Relaxed surfaces of ZnBeP4 (P43)

Miller indices refer to the conventional cell with roughly a = 4.9 Å, c = 17.7 Å. A slab's termination, or an adsorbate's site, needn't be the most stable one. Unless it was free, the lattice is the bulk crystal's, which may come from another functional.

A (001) slab (4 Be, 16 P and 4 Zn atoms), relaxed in r2SCAN with the first 12 atoms held:
24
Lattice="4.9325 0 0 0 4.9325 0 0 0 29.857" pbc="T T F"
Be 3.153 3.3 11.407
P 1.569 1.722 11.481
P 2.434 0.081 12.623
P 4.789 2.541 12.652
P 3.973 0.982 13.93
Zn 0.714 4.236 14.012
Be 3.3 1.78 15.845
P 1.722 3.363 15.918
P 2.541 0.144 17.09
P 0.081 2.498 17.06
P 0.982 0.959 18.367
Zn 4.236 4.219 18.45
P 3.29 1.471 6.881
Be 1.79 2.928 7.411
P 4.798 2.382 8.165
P 2.43 4.806 8.224
P 3.964 3.953 9.496
Zn 0.712 0.695 9.574
Be 1.776 1.625 20.284
P 3.362 3.211 20.355
P 0.167 2.437 21.541
P 2.454 4.824 21.508
Zn 4.429 0.494 22.551
P 1.1 3.805 22.944

A (110) slab (12 Be, 48 P and 12 Zn atoms), relaxed in r2SCAN:
72
Lattice="6.9757 0 0 0 17.7494 0 0 0 25.5707" pbc="T T F"
P 6.801 9.919 7.263
P 5.048 11.167 7.426
P 5.113 6.45 7.605
P 3.427 7.771 7.559
P 1.537 10.94 7.679
P 1.82 6.617 7.975
Be 3.379 9.896 8.089
Zn 6.863 7.804 8.255
P 2.325 14.592 9.033
P 1.444 3.182 9.108
P 5.58 12.403 9.154
Zn 1.024 12.689 9.154
Be 2.346 5.113 9.437
P 4.624 5.32 9.397
Zn 6.267 3.708 9.587
Be 4.238 14.006 9.558
P 3.389 9.92 10.356
P 6.908 7.848 10.642
Zn 0.04 16.802 10.84
P 1.59 11.134 10.939
P 5.164 11.072 10.884
P 5.16 15.468 10.886
Be 3.547 0.961 10.972
P 1.849 2.21 11.028
P 1.826 15.426 10.98
P 1.675 6.543 11.078
P 5.306 2.165 11.163
P 5.244 6.56 11.174
Be 6.877 9.856 11.545
P 3.503 16.712 11.538
Zn 3.442 7.965 11.65
P 0.101 1.087 11.81
P 2.141 12.354 12.674
Zn 4.519 12.404 12.717
Be 1.113 14.249 12.674
P 5.855 14.314 12.687
Zn 2.456 3.529 12.853
P 4.834 3.48 12.896
P 1.121 5.44 12.884
Be 5.863 5.375 12.896
P 6.874 9.962 13.761
Zn 3.534 16.84 13.921
Be 0.099 0.981 14.026
P 3.472 7.837 14.033
P 1.67 11.04 14.408
P 1.731 15.435 14.396
P 5.127 11.085 14.543
P 5.301 15.417 14.493
P 5.386 2.259 14.631
P 5.15 6.551 14.591
Be 3.428 9.836 14.598
P 1.812 2.197 14.686
P 1.816 6.593 14.685
Zn 6.936 7.927 14.731
P 0.068 16.723 14.928
P 3.586 1.045 15.215
Be 2.738 5.131 16.013
Zn 0.709 12.583 15.984
Be 4.63 13.988 16.133
P 2.351 14.195 16.173
P 1.395 3.529 16.416
Zn 5.952 3.815 16.417
P 4.651 5.718 16.537
P 5.532 12.057 16.463
Zn 0.112 16.679 17.316
Be 3.597 1.022 17.482
P 5.156 15.491 17.595
P 5.439 2.065 17.892
P 1.863 15.325 17.966
P 3.549 16.646 18.012
P 1.928 2.292 18.144
P 0.175 1.045 18.308

A (112) slab (16 Be, 64 P and 16 Zn atoms), relaxed in r2SCAN with the first 48 atoms held:
96
Lattice="6.9757 0 0 0 19.071 0 0 0 25.6662" pbc="T T F"
Zn 3.5 14.034 10.216
P 5.266 12.496 10.329
P 1.695 12.551 10.27
P 1.709 2.902 10.477
P 6.959 4.284 10.535
P 5.281 2.903 10.558
P 5.603 8.922 10.866
Zn 0.997 8.997 10.9
P 4.86 18.446 10.896
Zn 2.491 18.524 10.922
Be 0.104 15.711 10.959
P 3.38 6.212 11.065
P 0.016 13.548 11.227
Be 4.563 10.736 11.485
P 2.328 10.806 11.508
Zn 3.476 3.952 11.606
Be 5.901 1.125 11.678
P 1.16 1.191 11.709
P 5.152 7.074 11.994
P 5.386 16.642 11.991
P 1.589 7.071 12.082
P 1.824 16.584 12.058
Be 6.872 5.686 12.204
P 3.596 15.321 12.151
P 5.183 11.275 13.516
Zn 0.012 12.758 13.462
P 1.778 11.22 13.575
P 5.197 1.627 13.723
P 1.793 1.627 13.804
P 3.472 3.008 13.781
P 2.115 7.646 14.112
Zn 4.485 7.721 14.146
P 1.373 17.17 14.142
Be 3.592 14.435 14.205
Zn 5.978 17.248 14.168
P 6.868 4.936 14.311
P 3.504 12.272 14.473
Be 1.075 9.46 14.731
P 5.815 9.53 14.754
Zn 6.964 2.676 14.852
Be 2.413 18.92 14.924
P 4.648 18.987 14.955
P 1.664 5.798 15.24
P 1.899 15.367 15.237
P 5.077 5.795 15.328
P 5.311 15.308 15.304
P 0.108 14.045 15.398
Be 3.384 4.41 15.45
P 1.872 13.71 6.861
P 5.156 13.802 6.916
P 5.17 4.218 7.304
P 1.455 0.582 7.424
Zn 0.101 14.983 7.397
P 1.784 4.139 7.575
P 3.405 5.347 7.674
P 6.846 7.518 7.748
P 2.114 10.327 7.82
Zn 6.241 0.842 7.979
P 3.471 14.707 7.958
Zn 4.366 10.406 8.077
Be 1.065 12.134 8.162
P 5.829 12.155 8.233
Be 3.563 16.769 8.225
Be 2.402 2.249 8.427
Zn 6.932 5.315 8.409
P 4.655 2.444 8.454
P 1.635 8.417 8.649
P 1.857 17.956 8.704
P 5.12 8.348 8.819
P 5.316 17.87 8.793
Be 3.357 7.103 8.944
P 0.112 16.631 8.964
Zn 3.455 11.377 16.659
P 5.293 9.947 16.824
P 1.625 9.962 16.783
P 1.659 0.277 16.952
P 6.95 1.675 16.985
P 5.291 0.289 17.062
P 5.608 6.317 17.391
Be 4.41 8.081 17.423
Be 0.105 12.996 17.444
P 4.867 15.837 17.418
Zn 1.01 6.357 17.521
Zn 2.481 16.024 17.475
Zn 3.451 1.543 17.606
P 3.357 3.793 17.559
P 2.361 8.193 17.748
Be 6.163 17.491 17.697
P 6.956 10.867 17.892
Be 6.883 3.395 18.177
P 1.97 13.874 18.196
P 1.163 17.734 18.29
P 5.447 14.052 18.546
P 5.123 4.554 18.617
P 3.685 12.808 18.551
P 1.616 4.446 18.682

A (112) slab (16 Be, 64 P and 16 Zn atoms), relaxed in r2SCAN with the first 48 atoms held:
96
Lattice="6.9757 0 0 0 19.071 0 0 0 25.6662" pbc="T T F"
Zn 3.5 14.034 10.216
P 5.266 12.496 10.329
P 1.695 12.551 10.27
P 1.709 2.902 10.477
P 6.959 4.284 10.535
P 5.281 2.903 10.558
P 5.603 8.922 10.866
Zn 0.997 8.997 10.9
P 4.86 18.446 10.896
Zn 2.491 18.524 10.922
Be 0.104 15.711 10.959
P 3.38 6.212 11.065
P 0.016 13.548 11.227
Be 4.563 10.736 11.485
P 2.328 10.806 11.508
Zn 3.476 3.952 11.606
Be 5.901 1.125 11.678
P 1.16 1.191 11.709
P 5.152 7.074 11.994
P 5.386 16.642 11.991
P 1.589 7.071 12.082
P 1.824 16.584 12.058
Be 6.872 5.686 12.204
P 3.596 15.321 12.151
P 5.183 11.275 13.516
Zn 0.012 12.758 13.462
P 1.778 11.22 13.575
P 5.197 1.627 13.723
P 1.793 1.627 13.804
P 3.472 3.008 13.781
P 2.115 7.646 14.112
Zn 4.485 7.721 14.146
P 1.373 17.17 14.142
Be 3.592 14.435 14.205
Zn 5.978 17.248 14.168
P 6.868 4.936 14.311
P 3.504 12.272 14.473
Be 1.075 9.46 14.731
P 5.815 9.53 14.754
Zn 6.964 2.676 14.852
Be 2.413 18.92 14.924
P 4.648 18.987 14.955
P 1.664 5.798 15.24
P 1.899 15.367 15.237
P 5.077 5.795 15.328
P 5.311 15.308 15.304
P 0.108 14.045 15.398
Be 3.384 4.41 15.45
P 1.875 13.703 6.872
P 5.16 13.807 6.92
P 5.172 4.222 7.306
P 1.454 0.588 7.437
Zn 0.104 14.976 7.395
P 1.782 4.14 7.569
P 3.405 5.347 7.675
P 6.845 7.519 7.745
P 2.113 10.316 7.789
Zn 6.235 0.839 7.98
P 3.472 14.707 7.957
Zn 4.363 10.404 8.068
Be 1.069 12.125 8.17
P 5.828 12.155 8.232
Be 3.562 16.767 8.224
Be 2.408 2.258 8.427
Zn 6.934 5.317 8.41
P 4.658 2.448 8.452
P 1.634 8.418 8.65
P 1.855 17.955 8.704
P 5.12 8.35 8.819
P 5.317 17.867 8.792
Be 3.356 7.104 8.945
P 0.114 16.627 8.963
Zn 3.45 11.369 16.655
P 1.633 9.927 16.783
P 5.295 9.948 16.825
P 1.664 0.282 16.951
P 6.958 1.682 16.988
P 5.296 0.298 17.064
P 5.613 6.318 17.391
Be 0.113 12.988 17.442
P 4.871 15.833 17.42
Zn 1.021 6.37 17.521
Be 4.416 8.088 17.457
Zn 2.486 16.015 17.474
Zn 3.454 1.553 17.608
P 3.354 3.806 17.57
Be 6.158 17.495 17.695
P 2.376 8.209 17.847
P 6.968 10.855 17.886
Be 6.906 3.42 18.169
P 1.975 13.868 18.194
P 1.164 17.728 18.271
P 5.451 14.042 18.537
P 5.139 4.553 18.613
P 3.688 12.799 18.558
P 1.638 4.46 18.724

A (111) slab (12 Be, 48 P and 12 Zn atoms), relaxed in r2SCAN with the first 30 atoms held:
72
Lattice="6.9757 0 0 3.4878 18.0889 0 0 0 24.3234" pbc="T T F"
P 5.311 0.411 10.19
P 5.603 10.748 10.392
Zn 7.973 10.828 10.412
P 3.596 17.274 10.509
Be 4.563 12.644 10.676
P 9.303 12.717 10.686
P 6.959 6.126 10.899
P 1.709 4.757 11.09
P 3.38 8.118 11.075
P 5.281 4.771 11.169
P 5.152 9.133 11.833
P 8.565 9.146 11.921
Zn 3.476 5.992 12.012
Zn 2.491 1.443 12.147
P 4.86 1.361 12.135
Be 6.872 7.805 12.289
Zn 6.988 14.988 12.258
Be 5.901 3.223 12.591
P 1.16 3.295 12.609
P 5.183 13.539 12.577
P 8.754 13.495 12.645
Be 3.592 16.771 12.688
P 3.504 14.691 13.339
P 8.874 17.873 13.536
P 5.311 17.828 13.612
P 2.115 10.076 13.815
Zn 4.485 10.156 13.835
P 7.084 16.601 13.931
P 5.815 12.044 14.108
Be 8.051 11.972 14.098
P 9.147 11.332 6.771
P 5.93 13.357 7.19
Zn 4.377 11.681 7.261
P 6.849 8.839 7.545
Be 7.93 12.817 7.566
P 5.141 5.477 7.729
P 3.382 6.661 7.897
P 1.76 5.455 7.998
P 8.606 9.897 8.335
P 1.444 1.908 8.457
P 5.121 9.776 8.497
Zn 6.902 6.755 8.601
Be 3.325 8.611 8.837
Zn 6.247 2.293 9.004
P 8.66 14.149 9.093
Be 2.362 3.734 9.182
P 4.638 3.938 9.182
P 5.338 14.061 9.15
Zn 3.544 15.448 9.191
Be 7.033 17.372 9.76
P 6.999 15.287 9.9
P 1.846 0.5 10.074
P 3.486 5.422 14.282
P 5.166 4.039 14.489
P 6.872 7.628 14.504
P 1.814 4.082 14.609
Zn 6.943 5.414 14.917
Be 3.457 7.356 15.101
P 1.706 8.544 15.343
P 5.139 8.532 15.44
P 1.412 0.708 15.569
Zn 6.002 0.913 15.59
Be 2.716 2.375 15.553
Zn 3.517 14.325 15.671
P 8.675 12.944 15.912
P 5.314 12.893 16.047
P 4.678 2.721 16.131
Be 7.127 16.217 16.231
P 7.044 14.078 16.329
P 9.068 17.024 16.716
P 5.492 17.366 17.105
P 3.788 16.034 17.317
